Relaxed point defects in Cu2SnSe2S (Cc)

Each is one defect in a periodic cell, named by the atoms that it adds and removes. Nearby atoms may have rearranged, and its site needn't be the most stable one. Unless it was free, the lattice is the bulk crystal's, which may come from another functional.

Cu in place of one Sn atom (Cu17S8Se16Sn7, charge -3), loosely relaxed in r2SCAN:
48
Lattice="5.7341 -5.9422 -6.4963 5.7341 5.9422 -6.4963 8.0098 -5.9422 6.4944" pbc="T T T"
Se 10.072 -1.034 -9.852
Sn 12.55 -1.003 -9.16
Cu 9.216 1.069 -9.015
Cu 8.916 -2.92 -8.796
Se 12.309 -4.908 -6.613
S 9.082 -2.994 -6.555
Se 8.843 1.003 -6.61
Se 12.549 -1.151 -6.476
Cu 7.897 -4.786 -5.894
Sn 14.763 -4.823 -5.914
Sn 11.302 1.131 -5.907
Cu 8.044 -1.155 -5.8
Cu 11.14 -2.994 -5.651
Cu 7.803 3.018 -5.703
Se 11.195 -6.961 -3.4
Se 7.959 -4.805 -3.418
S 4.539 -3.078 -3.376
S 11.423 -3.102 -3.356
Se 7.729 -1.031 -3.372
S 7.957 2.883 -3.386
Se 14.828 -4.8 -3.255
Se 4.515 1.147 -3.243
Se 11.441 1.138 -3.25
Sn 10.177 -1.131 -2.661
Sn 13.631 -7.107 -2.63
Cu 10.241 -4.885 -2.613
Sn 3.345 -1.136 -2.48
Cu 6.895 1.075 -2.542
Cu 10.047 -8.883 -2.429
Cu 6.645 -3.026 -2.419
Cu 13.498 -2.911 -2.379
Se 10.058 -4.923 -0.164
Se 13.615 -10.858 -0.096
S 10.255 -8.791 -0.137
S 6.83 -2.849 -0.128
S 13.694 -2.794 -0.101
Se 13.686 -7.179 0.007
Se 10.275 -1.167 -0.006
Se 3.313 -0.951 0.07
Sn 12.519 -4.833 0.602
Cu 5.658 -1.075 0.645
Cu 9.182 -6.986 0.702
Cu 12.655 -0.971 0.717
Cu 12.354 -9.073 0.813
Cu 8.923 -3.025 0.831
Se 8.945 -6.959 3.121
S 9.147 -3.11 3.113
Cu 8.08 -4.879 4.032

Cu in place of one Sn atom (Cu17S8Se16Sn7, charge -1), loosely relaxed in r2SCAN:
48
Lattice="5.7341 -5.9422 -6.4963 5.7341 5.9422 -6.4963 8.0098 -5.9422 6.4944" pbc="T T T"
Se 10.062 -1.028 -9.854
Sn 12.543 -1.024 -9.189
Cu 9.208 1.073 -9.011
Cu 8.934 -2.931 -8.825
Se 12.325 -4.917 -6.62
S 9.07 -2.984 -6.568
Se 8.878 1 -6.604
Se 12.563 -1.145 -6.513
Cu 7.92 -4.759 -5.859
Sn 14.774 -4.819 -5.895
Sn 11.326 1.125 -5.888
Cu 8.036 -1.16 -5.794
Cu 11.152 -2.997 -5.708
Cu 7.806 3.002 -5.716
Se 11.18 -6.963 -3.399
Se 7.943 -4.776 -3.419
S 4.544 -3.075 -3.364
S 11.392 -3.117 -3.398
Se 7.744 -1.012 -3.381
S 7.966 2.871 -3.394
Se 4.523 1.139 -3.262
Se 14.834 -4.799 -3.239
Se 11.421 1.146 -3.22
Sn 13.619 -7.096 -2.635
Cu 10.232 -4.881 -2.593
Sn 10.182 -1.137 -2.647
Sn 3.334 -1.127 -2.494
Cu 6.887 1.082 -2.543
Cu 10.038 -8.868 -2.402
Cu 6.664 -2.989 -2.422
Cu 13.473 -2.916 -2.408
Se 10.036 -4.927 -0.167
Se 13.649 -10.88 -0.061
S 10.28 -8.787 -0.11
S 6.834 -2.842 -0.126
S 13.69 -2.802 -0.118
Se 13.697 -7.156 -0.001
Se 10.275 -1.167 0.009
Se 3.319 -0.962 0.056
Sn 12.508 -4.831 0.589
Cu 9.176 -6.991 0.712
Cu 5.661 -1.075 0.661
Cu 12.635 -0.975 0.715
Cu 12.389 -9.099 0.811
Cu 8.921 -3.035 0.849
Se 8.918 -6.952 3.124
S 9.135 -3.132 3.148
Cu 8.039 -4.89 4.041

Cu in place of one Sn atom (Cu17S8Se16Sn7, charge -2, atomic moments summing to 0.9 μB), loosely relaxed in r2SCAN:
48
Lattice="5.7341 -5.9422 -6.4963 5.7341 5.9422 -6.4963 8.0098 -5.9422 6.4944" pbc="T T T"
Se 10.064 -1.031 -9.853
Sn 12.543 -1.02 -9.18
Cu 9.211 1.073 -9.011
Cu 8.927 -2.927 -8.809
Se 12.322 -4.921 -6.618
S 9.076 -2.991 -6.559
Se 8.867 1.003 -6.602
Se 12.559 -1.136 -6.502
Cu 7.911 -4.772 -5.864
Sn 14.768 -4.819 -5.901
Sn 11.313 1.132 -5.894
Cu 8.043 -1.157 -5.796
Cu 11.16 -2.99 -5.705
Cu 7.805 3.012 -5.712
Se 11.19 -6.963 -3.397
Se 7.949 -4.789 -3.41
S 4.539 -3.075 -3.371
S 11.399 -3.107 -3.394
Se 7.739 -1.023 -3.376
S 7.963 2.876 -3.392
Se 4.521 1.141 -3.254
Se 14.83 -4.8 -3.243
Se 11.429 1.138 -3.23
Sn 10.178 -1.137 -2.651
Sn 13.623 -7.099 -2.63
Cu 10.242 -4.883 -2.602
Sn 3.337 -1.134 -2.481
Cu 6.893 1.076 -2.544
Cu 10.043 -8.878 -2.416
Cu 6.651 -3.006 -2.42
Cu 13.474 -2.918 -2.399
Se 10.044 -4.926 -0.165
Se 13.636 -10.868 -0.072
S 10.266 -8.79 -0.124
S 6.831 -2.848 -0.126
S 13.693 -2.801 -0.115
Se 13.693 -7.163 0.005
Se 10.273 -1.162 0.006
Se 3.316 -0.958 0.055
Sn 12.512 -4.83 0.592
Cu 9.181 -6.99 0.71
Cu 5.659 -1.078 0.655
Cu 12.643 -0.975 0.712
Cu 12.369 -9.081 0.808
Cu 8.921 -3.028 0.843
Se 8.928 -6.959 3.125
S 9.14 -3.119 3.134
Cu 8.062 -4.884 4.038

Sn in place of one S atom (Cu16S7Se16Sn9, charge -2), loosely relaxed in r2SCAN:
48
Lattice="5.7341 -5.9422 -6.4963 5.7341 5.9422 -6.4963 8.0098 -5.9422 6.4944" pbc="T T T"
Se 10.081 -1.081 -9.866
Sn 12.511 -1.188 -9.097
Cu 9.208 1.016 -9.057
Cu 9.048 -3.026 -8.848
Se 12.36 -4.856 -6.687
Se 8.874 0.951 -6.663
S 9.17 -2.947 -6.579
Se 12.378 -1.284 -6.471
Se 5.804 -1.225 -6.477
Sn 7.89 -4.927 -5.993
Sn 11.334 1.152 -5.999
Sn 14.796 -4.694 -5.891
Cu 8.096 -1.136 -5.838
Cu 7.847 2.874 -5.639
Cu 11.486 -6.729 -5.54
Cu 11.138 -3.152 -5.493
S 4.496 -3.159 -3.505
Se 7.798 -1.038 -3.471
Se 7.976 -4.884 -3.394
S 8.027 2.813 -3.372
S 11.467 -3.119 -3.267
Se 4.551 1.082 -3.338
Se 11.368 1.074 -3.266
Se 11.184 -6.876 -3.197
Se 14.849 -4.801 -3.245
Cu 6.594 -3.031 -2.731
Sn 3.399 -1.137 -2.682
Sn 10.207 -1.134 -2.592
Cu 6.885 1.02 -2.633
Sn 13.671 -7.08 -2.543
Cu 10.104 -8.918 -2.398
Cu 10.29 -4.795 -2.328
Cu 13.569 -2.915 -2.347
Sn 7.07 -2.636 -0.293
Se 9.208 -4.599 -0.175
Se 13.443 -10.931 -0.144
S 10.225 -8.613 -0.135
S 13.774 -2.982 -0.091
Se 3.505 -1.222 -0.022
Se 10.426 -0.99 0.055
Sn 12.15 -4.9 0.324
Cu 12.325 -8.927 0.714
Cu 8.961 -6.892 0.658
Cu 12.777 -1.186 0.755
Cu 9.241 -2.684 1.158
Se 8.944 -6.968 3.105
S 9.184 -3.128 3.322
Cu 7.979 -4.933 3.939

Sn in place of one S atom (Cu16S7Se16Sn9, charge -1, atomic moments summing to 0.7 μB), loosely relaxed in r2SCAN:
48
Lattice="5.7341 -5.9422 -6.4963 5.7341 5.9422 -6.4963 8.0098 -5.9422 6.4944" pbc="T T T"
Se 10.065 -1.084 -9.876
Sn 12.486 -1.188 -9.09
Cu 9.207 0.993 -9.025
Cu 9.004 -3.02 -8.874
Se 12.375 -4.855 -6.675
S 9.159 -2.954 -6.598
Se 8.862 0.934 -6.633
Se 12.396 -1.289 -6.465
Se 5.779 -1.228 -6.477
Sn 7.877 -4.923 -5.995
Sn 11.317 1.113 -5.968
Sn 14.791 -4.689 -5.859
Cu 8.077 -1.163 -5.838
Cu 11.46 -6.74 -5.591
Cu 7.841 2.872 -5.631
Cu 11.134 -3.137 -5.508
S 4.501 -3.175 -3.455
Se 7.8 -1.002 -3.453
Se 7.965 -4.897 -3.392
S 8.035 2.842 -3.367
S 11.456 -3.114 -3.275
Se 4.565 1.093 -3.298
Se 11.378 1.101 -3.256
Se 11.205 -6.901 -3.236
Se 14.851 -4.78 -3.226
Cu 6.63 -2.99 -2.815
Sn 3.398 -1.131 -2.676
Sn 10.217 -1.125 -2.627
Cu 6.9 1.057 -2.615
Sn 13.676 -7.064 -2.53
Cu 10.099 -8.897 -2.376
Cu 10.286 -4.819 -2.394
Cu 13.554 -2.893 -2.349
Sn 7.103 -2.655 -0.309
Se 9.262 -4.619 -0.22
Se 13.437 -10.943 -0.136
S 10.242 -8.64 -0.108
S 13.778 -2.966 -0.095
Se 3.487 -1.215 -0.016
Se 10.39 -0.972 0.019
Sn 12.184 -4.884 0.383
Cu 12.341 -8.953 0.749
Cu 8.987 -6.891 0.652
Cu 12.733 -1.189 0.739
Cu 9.302 -2.722 1.145
Se 8.947 -6.965 3.096
S 9.141 -3.13 3.299
Cu 7.99 -4.946 3.966

Sn in place of one Se atom (Cu16S8Se15Sn9, charge -2), loosely relaxed in r2SCAN:
48
Lattice="5.7341 -5.9422 -6.4963 5.7341 5.9422 -6.4963 8.0098 -5.9422 6.4944" pbc="T T T"
Se 10.1 -1.011 -9.996
Sn 12.509 -1.14 -9.069
Cu 9.245 1.031 -9.083
Cu 8.972 -2.889 -8.929
Se 12.345 -4.891 -6.658
Se 8.908 1.049 -6.679
S 9.173 -2.796 -6.627
Sn 12.815 -1.319 -6.285
Sn 7.88 -4.766 -5.957
Sn 11.382 1.087 -6.016
Sn 14.783 -4.952 -5.886
Cu 8.042 -1.011 -5.791
Cu 7.883 2.983 -5.725
Cu 11.107 -3.174 -5.479
S 8.012 2.88 -3.468
Se 7.927 -4.781 -3.363
S 4.547 -3.078 -3.383
Se 7.744 -0.99 -3.382
Se 11.211 -6.939 -3.308
Se 14.856 -4.812 -3.269
Se 4.529 1.193 -3.32
Se 11.381 1.161 -3.288
S 11.361 -3.217 -3.222
Sn 10.194 -1.113 -2.688
Sn 3.43 -1.047 -2.629
Cu 6.874 1.133 -2.6
Sn 13.648 -7.069 -2.543
Cu 10.048 -8.881 -2.448
Cu 10.21 -4.956 -2.365
Cu 13.48 -2.98 -2.384
Cu 6.618 -2.924 -2.395
Se 13.454 -10.775 -0.178
S 10.37 -8.994 -0.177
S 13.874 -2.737 -0.173
Se 9.346 -5.291 -0.122
S 6.709 -2.731 -0.117
Se 13.667 -6.885 0.02
Se 10.24 -1.296 -0.035
Se 3.437 -1.071 0.013
Sn 12.15 -4.481 0.371
Cu 12.621 -1.04 0.578
Cu 12.422 -8.806 0.848
Cu 8.767 -3.117 0.834
Cu 5.719 -0.947 0.801
Cu 9.567 -7.335 1
S 9.138 -3.061 3.109
Se 8.958 -6.973 3.253
Cu 8.006 -4.837 3.911

Sn in place of one Cu atom (Cu15S8Se16Sn9, charge +3), loosely relaxed in r2SCAN:
48
Lattice="5.7341 -5.9422 -6.4963 5.7341 5.9422 -6.4963 8.0098 -5.9422 6.4944" pbc="T T T"
Se 10.032 -1.035 -9.877
Cu 9.183 1.065 -9.151
Sn 12.455 -1.158 -9.115
Cu 8.918 -2.953 -8.938
S 9.171 -3.02 -6.656
Se 8.971 1.179 -6.712
Se 12.348 -4.935 -6.633
Se 12.567 -1.196 -6.481
Sn 14.79 -4.793 -5.891
Sn 7.786 -4.961 -5.809
Sn 8.005 -1.026 -5.774
Cu 7.769 3.019 -5.674
Cu 11.236 -3.04 -5.643
Se 11.171 -6.969 -3.373
S 4.559 -3.078 -3.361
S 11.421 -3.146 -3.381
S 7.988 2.871 -3.4
Se 14.831 -4.774 -3.25
Se 7.976 -4.837 -3.206
Se 7.778 -1.028 -3.212
Se 4.552 1.129 -3.222
Se 11.399 1.211 -3.228
Sn 13.636 -7.076 -2.774
Sn 3.282 -1.122 -2.661
Sn 10.362 -1.127 -2.576
Cu 10.345 -4.897 -2.525
Cu 6.91 1.114 -2.527
Cu 10.027 -8.848 -2.391
Cu 6.607 -3.005 -2.377
Cu 13.471 -2.925 -2.408
Se 13.414 -10.869 -0.161
S 10.264 -8.764 -0.131
Se 10.01 -4.936 -0.14
S 6.842 -2.815 -0.126
S 13.715 -2.822 -0.147
Se 13.527 -7.108 -0.027
Se 10.251 -1.161 0.031
Se 3.436 -1.112 -0.013
Cu 9.177 -6.998 0.734
Sn 5.748 -4.83 0.654
Sn 12.408 -4.69 0.655
Cu 12.604 -1.06 0.71
Cu 5.774 -1.05 0.748
Cu 8.916 -3.033 0.839
Cu 12.283 -9.034 0.881
Se 8.857 -6.966 3.12
S 9.135 -3.129 3.111
Cu 8.028 -4.881 3.944

Sn in place of one Cu atom (Cu15S8Se16Sn9, charge +1), loosely relaxed in r2SCAN:
48
Lattice="5.7341 -5.9422 -6.4963 5.7341 5.9422 -6.4963 8.0098 -5.9422 6.4944" pbc="T T T"
Se 10.06 -0.968 -9.885
Sn 12.49 -1.191 -9.16
Cu 9.173 1.092 -9.036
Cu 9.005 -2.886 -8.856
Se 12.336 -4.918 -6.642
S 9.2 -2.826 -6.601
Se 8.937 1.028 -6.637
Se 12.588 -1.112 -6.517
Sn 7.946 -4.815 -6.008
Sn 14.768 -4.789 -5.88
Cu 8.064 -1.056 -5.84
Sn 11.358 1.12 -5.794
Cu 11.284 -2.982 -5.688
Cu 7.785 2.924 -5.708
S 4.137 -3.013 -3.657
Se 8.289 -5.1 -3.422
S 11.436 -3.073 -3.407
Se 7.752 -1.086 -3.4
S 7.921 2.775 -3.433
Se 11.19 -6.963 -3.302
Se 4.538 1.161 -3.253
Se 14.81 -4.814 -3.242
Se 11.339 1.138 -3.177
Sn 13.644 -7.103 -2.657
Sn 3.165 -1.016 -2.717
Sn 10.203 -1.162 -2.584
Cu 6.876 0.982 -2.551
Cu 9.962 -8.874 -2.479
Cu 10.572 -4.844 -2.411
Cu 13.473 -2.945 -2.407
Sn 6.429 -3.272 -2.26
S 10.179 -8.763 -0.221
Se 13.479 -10.85 -0.119
Se 10.056 -4.905 -0.082
S 13.717 -2.833 -0.148
Se 3.399 -1.175 -0.091
Se 13.727 -7.055 -0.026
Se 10.306 -1.117 0.041
S 6.938 -2.761 0.386
Cu 12.294 -8.886 0.567
Sn 12.51 -4.795 0.602
Cu 9.182 -6.99 0.729
Cu 12.665 -1.05 0.717
Cu 5.668 -0.962 0.78
Cu 9.114 -2.977 0.981
Se 8.747 -6.927 3.096
S 9.202 -3.116 3.244
Cu 7.985 -4.843 3.979

Sn in place of one Cu atom (Cu15S8Se16Sn9, charge +2, atomic moments summing to 0.8 μB), loosely relaxed in r2SCAN:
48
Lattice="5.7341 -5.9422 -6.4963 5.7341 5.9422 -6.4963 8.0098 -5.9422 6.4944" pbc="T T T"
Se 10.04 -1.033 -9.873
Cu 9.191 1.075 -9.17
Sn 12.462 -1.138 -9.109
Cu 8.919 -2.966 -8.976
S 9.284 -3.15 -6.73
Se 9.043 1.259 -6.745
Se 12.352 -4.929 -6.618
Se 12.561 -1.178 -6.466
Sn 14.793 -4.811 -5.89
Sn 7.826 -4.936 -5.833
Sn 8.035 -1.064 -5.814
Cu 11.265 -3.04 -5.604
Cu 7.739 2.974 -5.65
Se 11.144 -6.963 -3.4
S 4.57 -3.065 -3.381
S 11.417 -3.127 -3.351
S 7.979 2.874 -3.387
Se 14.833 -4.779 -3.251
Se 4.559 1.12 -3.269
Se 7.966 -4.812 -3.219
Se 11.406 1.201 -3.212
Se 7.783 -1.019 -3.116
Sn 13.599 -7.061 -2.755
Sn 3.292 -1.121 -2.658
Cu 10.331 -4.895 -2.528
Sn 10.321 -1.12 -2.55
Cu 6.906 1.123 -2.515
Cu 10.026 -8.848 -2.393
Cu 6.6 -2.998 -2.354
Cu 13.481 -2.927 -2.405
Se 13.439 -10.869 -0.147
S 10.243 -8.778 -0.129
Se 13.407 -7.1 -0.083
Se 9.976 -4.919 -0.142
S 13.704 -2.85 -0.144
S 6.853 -2.803 -0.105
Se 3.391 -1.146 -0.008
Se 10.294 -1.158 0.062
Sn 12.386 -4.729 0.614
Cu 9.174 -6.996 0.729
Sn 5.738 -4.8 0.662
Cu 12.649 -1.069 0.728
Cu 5.74 -1.043 0.718
Cu 12.265 -9.049 0.873
Cu 8.925 -3.006 0.853
Se 8.863 -6.964 3.118
S 9.119 -3.106 3.123
Cu 8.038 -4.879 3.955
